Relaxed point defects in ZnIn2P4S12 (P2)

Each is one defect in a periodic cell, named by the atoms that it adds and removes. Nearby atoms may have rearranged, and its site needn't be the most stable one. Unless it was free, the lattice is the bulk crystal's, which may come from another functional.

One Zn vacancy (In12P24S72Zn5, charge -2), relaxed in r2SCAN+rVV10:
113
Lattice="2.1062 0 13.1058 8.0011 -10.476 -6.5233 8.0011 10.476 -6.5233" pbc="T T T"
P 15.983 0.051 -11.934
S 14.055 0.058 -11.374
S 10.084 -6.91 -8.188
S 10.067 -3.552 -8.2
S 15.973 0.038 -8.167
S 13.031 1.619 -8.192
S 13.057 -1.741 -8.124
S 10.02 6.973 -8.119
P 10.999 -5.225 -7.623
P 14.042 -0.021 -7.619
P 10.994 5.241 -7.621
In 8.002 -6.948 -6.523
Zn 13.979 -3.504 -6.521
In 10.852 -1.697 -6.522
In 8.002 3.329 -6.523
In 14.032 3.313 -6.505
Zn 8.001 7.003 -6.524
P 11.04 -5.272 -5.409
P 7.989 0.011 -5.402
P 13.967 -0.015 -5.396
P 11.044 5.242 -5.418
S 12.029 -3.532 -4.925
S 14.966 -1.751 -4.906
S 12.05 -0.013 -4.863
S 6.047 0.065 -4.879
S 9.061 5.304 -4.921
S 8.939 8.762 -4.916
S 8.993 -8.807 -4.847
S 9.122 -5.215 -4.84
S 8.911 -1.686 -4.837
S 15.009 1.604 -4.814
S 8.983 1.68 -4.84
S 5.933 3.587 -4.836
S 11.962 3.577 -4.828
S 8.101 -6.914 -1.66
S 7.986 0.035 -1.651
S 5.033 1.611 -1.668
S 8.111 3.562 -1.651
S 4.98 -5.2 -1.59
S 11.014 -5.212 -1.567
S 8.053 -3.524 -1.575
S 11.134 -1.753 -1.573
S 5.096 -1.749 -1.592
S 14.016 0.045 -1.636
S 11.044 1.607 -1.638
S 14.078 3.556 -1.626
S 5.012 5.233 -1.572
S 10.996 5.282 -1.584
S 8.037 6.959 -1.565
S 14.086 -3.507 -1.547
P 9.026 -5.254 -1.073
P 6.064 -0.001 -1.094
P 12.094 0.001 -1.075
P 9.023 5.235 -1.072
Zn 6.036 -3.51 0.017
Zn 12.073 -3.509 0.041
In 3.012 -1.56 0.005
In 9.055 -1.587 0.029
In 6.036 3.339 0.023
In 12.075 3.339 0.038
In 9.054 8.894 0.03
In 15.097 -1.56 0.054
P 9.083 -5.255 1.131
P 6.016 0 1.135
P 9.086 5.234 1.13
P 12.046 -0.002 1.154
S 7.095 -5.212 1.626
S 13.13 -5.2 1.648
S 4.024 -3.509 1.606
S 10.056 -3.525 1.633
S 6.974 -1.755 1.631
S 13.097 5.233 1.63
S 7.113 5.282 1.643
S 10.072 6.958 1.624
S 10.007 -6.916 1.717
S 13.011 -1.75 1.65
S 4.093 0.044 1.696
S 10.123 0.035 1.71
S 7.066 1.605 1.699
S 13.077 1.61 1.73
S 4.03 3.553 1.683
S 9.996 3.56 1.708
S 9.117 -8.805 4.91
S 8.987 -5.215 4.899
S 9.195 -1.683 4.892
S 6.058 -0.011 4.923
S 12.062 0.065 4.937
S 3.1 1.607 4.876
S 9.127 1.682 4.899
S 6.146 3.58 4.885
S 12.175 3.589 4.892
S 6.081 -3.531 4.983
S 3.141 -1.748 4.964
S 9.048 5.304 4.979
S 9.168 8.764 4.974
P 7.069 -5.271 5.466
P 4.142 -0.014 5.456
P 10.12 0.013 5.46
P 7.065 5.243 5.475
Zn 4.128 -3.504 6.578
In 7.257 -1.697 6.58
In 4.079 3.313 6.566
P 7.11 -5.225 7.681
P 4.068 -0.021 7.68
P 7.115 5.24 7.679
S 8.024 -6.911 8.245
S 5.05 -1.743 8.181
S 2.136 0.038 8.227
S 8.09 6.972 8.178
S 8.043 -3.552 8.258
S 5.078 1.618 8.254
S 4.054 0.058 11.434
P 2.127 0.052 11.995
